Relaxed structures from a DFT study of one Ne atom on free-standing pristine monolayer h-BN

They can include metastable forms, forms that only their symmetry keeps from distorting, and reference structures, such as a clean host or a free molecule. Many lattices were held, and may come from another functional. Learned potentials proposed many of the starting structures, and made any amorphous part.

A sheet (36 B, 36 N and 1 Ne atoms), relaxed in r2SCAN+rVV10:
73
Lattice="14.9898 0 0 -7.4949 12.9816 0 0 0 14" pbc="T T F"
N 1.246 0.719 5.516
N 3.744 0.719 5.525
N 6.242 0.719 5.528
N 8.74 0.719 5.529
N 11.239 0.719 5.527
N 13.737 0.719 5.52
B -0.004 1.44 5.519
B 2.494 1.44 5.521
B 4.993 1.44 5.526
B 7.491 1.44 5.528
B 9.989 1.44 5.528
B 12.488 1.44 5.524
N -0.004 2.882 5.523
N 2.494 2.882 5.524
N 4.993 2.882 5.526
N 7.491 2.882 5.527
N 9.989 2.882 5.527
N 12.488 2.882 5.525
B -1.253 3.604 5.525
B 1.245 3.604 5.524
B 3.744 3.604 5.526
B 6.242 3.604 5.527
B 8.74 3.604 5.527
B 11.239 3.604 5.527
N -1.253 5.046 5.527
N 1.245 5.046 5.527
N 3.744 5.046 5.527
N 6.242 5.046 5.527
N 8.74 5.046 5.527
N 11.239 5.046 5.527
B -2.502 5.767 5.527
B -0.004 5.767 5.527
B 2.494 5.767 5.528
B 4.993 5.767 5.528
B 7.491 5.767 5.528
B 9.989 5.767 5.527
N -2.502 7.21 5.528
N -0.004 7.21 5.528
N 2.494 7.21 5.529
N 4.993 7.21 5.529
N 7.491 7.21 5.528
N 9.989 7.21 5.528
B -3.751 7.931 5.528
B -1.253 7.931 5.529
B 1.245 7.931 5.529
B 3.744 7.931 5.529
B 6.242 7.931 5.529
B 8.74 7.931 5.528
N -3.751 9.373 5.528
N -1.253 9.373 5.529
N 1.245 9.373 5.53
N 3.744 9.373 5.53
N 6.242 9.373 5.528
N 8.74 9.373 5.527
B -5 10.094 5.527
B -2.502 10.094 5.529
B -0.004 10.094 5.53
B 2.495 10.094 5.53
B 4.993 10.094 5.529
B 7.491 10.094 5.526
N -5 11.537 5.525
N -2.502 11.537 5.528
N -0.004 11.537 5.53
N 2.495 11.537 5.53
N 4.993 11.537 5.528
N 7.491 11.537 5.521
B -6.25 12.258 5.52
B -3.751 12.258 5.526
B -1.253 12.258 5.529
B 1.245 12.258 5.53
B 3.744 12.258 5.528
B 6.242 12.258 5.522
Ne 0.108 0.072 8.484

A sheet (36 B, 36 N and 1 Ne atoms), relaxed in r2SCAN+rVV10:
73
Lattice="14.9898 0 0 -7.4949 12.9816 0 0 0 14" pbc="T T F"
N 1.251 0.722 5.496
N 3.749 0.722 5.507
N 6.248 0.722 5.511
N 8.746 0.722 5.509
N 11.245 0.722 5.502
N 13.743 0.722 5.491
B 0.002 1.443 5.491
B 2.5 1.443 5.502
B 4.998 1.443 5.509
B 7.497 1.443 5.511
B 9.995 1.443 5.507
B 12.494 1.443 5.497
N 0.002 2.885 5.492
N 2.5 2.885 5.502
N 4.999 2.885 5.509
N 7.497 2.885 5.511
N 9.995 2.885 5.509
N 12.494 2.885 5.501
B -1.247 3.606 5.499
B 1.251 3.606 5.499
B 3.749 3.606 5.506
B 6.248 3.606 5.511
B 8.746 3.606 5.511
B 11.245 3.606 5.507
N -1.247 5.049 5.505
N 1.251 5.049 5.504
N 3.749 5.049 5.508
N 6.248 5.049 5.512
N 8.746 5.049 5.514
N 11.244 5.049 5.511
B -2.496 5.77 5.51
B 0.002 5.77 5.506
B 2.5 5.77 5.507
B 4.999 5.77 5.511
B 7.497 5.77 5.514
B 9.995 5.77 5.515
N -2.496 7.212 5.514
N 0.002 7.212 5.51
N 2.5 7.212 5.509
N 4.999 7.212 5.512
N 7.497 7.212 5.516
N 9.995 7.212 5.517
B -3.745 7.933 5.517
B -1.247 7.934 5.513
B 1.251 7.934 5.51
B 3.749 7.934 5.51
B 6.248 7.934 5.514
B 8.746 7.934 5.517
N -3.745 9.376 5.517
N -1.247 9.376 5.514
N 1.251 9.376 5.511
N 3.75 9.376 5.51
N 6.248 9.376 5.512
N 8.746 9.376 5.516
B -4.995 10.097 5.515
B -2.496 10.097 5.515
B 0.002 10.097 5.512
B 2.5 10.097 5.509
B 4.999 10.097 5.509
B 7.497 10.097 5.511
N -4.995 11.54 5.511
N -2.496 11.54 5.514
N 0.002 11.539 5.512
N 2.5 11.539 5.508
N 4.999 11.54 5.504
N 7.497 11.54 5.505
B -6.244 12.261 5.504
B -3.745 12.261 5.511
B -1.247 12.261 5.512
B 1.251 12.261 5.509
B 3.749 12.261 5.504
B 6.248 12.261 5.5
Ne -0.176 1.5 8.509

A sheet (36 B, 36 N and 1 Ne atoms), relaxed in r2SCAN+rVV10:
73
Lattice="14.9898 0 0 -7.4949 12.9816 0 0 0 14" pbc="T T F"
Ne 1.256 1.6 5.486
N 1.249 0.714 8.514
N 3.747 0.714 8.502
N 6.246 0.714 8.494
N 8.744 0.714 8.493
N 11.242 0.714 8.496
N 13.741 0.714 8.499
B 0 1.435 8.504
B 2.498 1.435 8.505
B 4.996 1.435 8.496
B 7.495 1.435 8.492
B 9.993 1.435 8.493
B 12.491 1.435 8.497
N 0 2.877 8.498
N 2.498 2.877 8.498
N 4.996 2.877 8.493
N 7.495 2.877 8.492
N 9.993 2.877 8.492
N 12.491 2.877 8.494
B -1.249 3.598 8.494
B 1.249 3.598 8.495
B 3.747 3.598 8.493
B 6.246 3.598 8.491
B 8.744 3.598 8.491
B 11.242 3.598 8.492
N -1.249 5.041 8.492
N 1.249 5.041 8.491
N 3.747 5.041 8.491
N 6.246 5.041 8.491
N 8.744 5.041 8.491
N 11.242 5.041 8.491
B -2.498 5.762 8.492
B 0 5.762 8.491
B 2.498 5.762 8.491
B 4.996 5.762 8.491
B 7.495 5.762 8.491
B 9.993 5.762 8.492
N -2.498 7.204 8.493
N 0 7.204 8.491
N 2.498 7.204 8.492
N 4.997 7.204 8.493
N 7.495 7.204 8.493
N 9.993 7.204 8.493
B -3.748 7.926 8.494
B -1.249 7.926 8.493
B 1.249 7.926 8.492
B 3.747 7.926 8.493
B 6.246 7.926 8.494
B 8.744 7.926 8.494
N -3.748 9.368 8.497
N -1.249 9.368 8.495
N 1.249 9.368 8.494
N 3.747 9.368 8.496
N 6.246 9.368 8.497
N 8.744 9.368 8.497
B -4.997 10.089 8.499
B -2.498 10.089 8.497
B 0 10.089 8.494
B 2.498 10.089 8.495
B 4.997 10.089 8.497
B 7.495 10.089 8.499
N -4.997 11.531 8.504
N -2.498 11.532 8.498
N 0 11.532 8.494
N 2.498 11.532 8.495
N 4.996 11.531 8.497
N 7.495 11.531 8.503
B -6.246 12.253 8.508
B -3.748 12.253 8.502
B -1.249 12.253 8.495
B 1.249 12.253 8.494
B 3.747 12.253 8.496
B 6.246 12.253 8.5
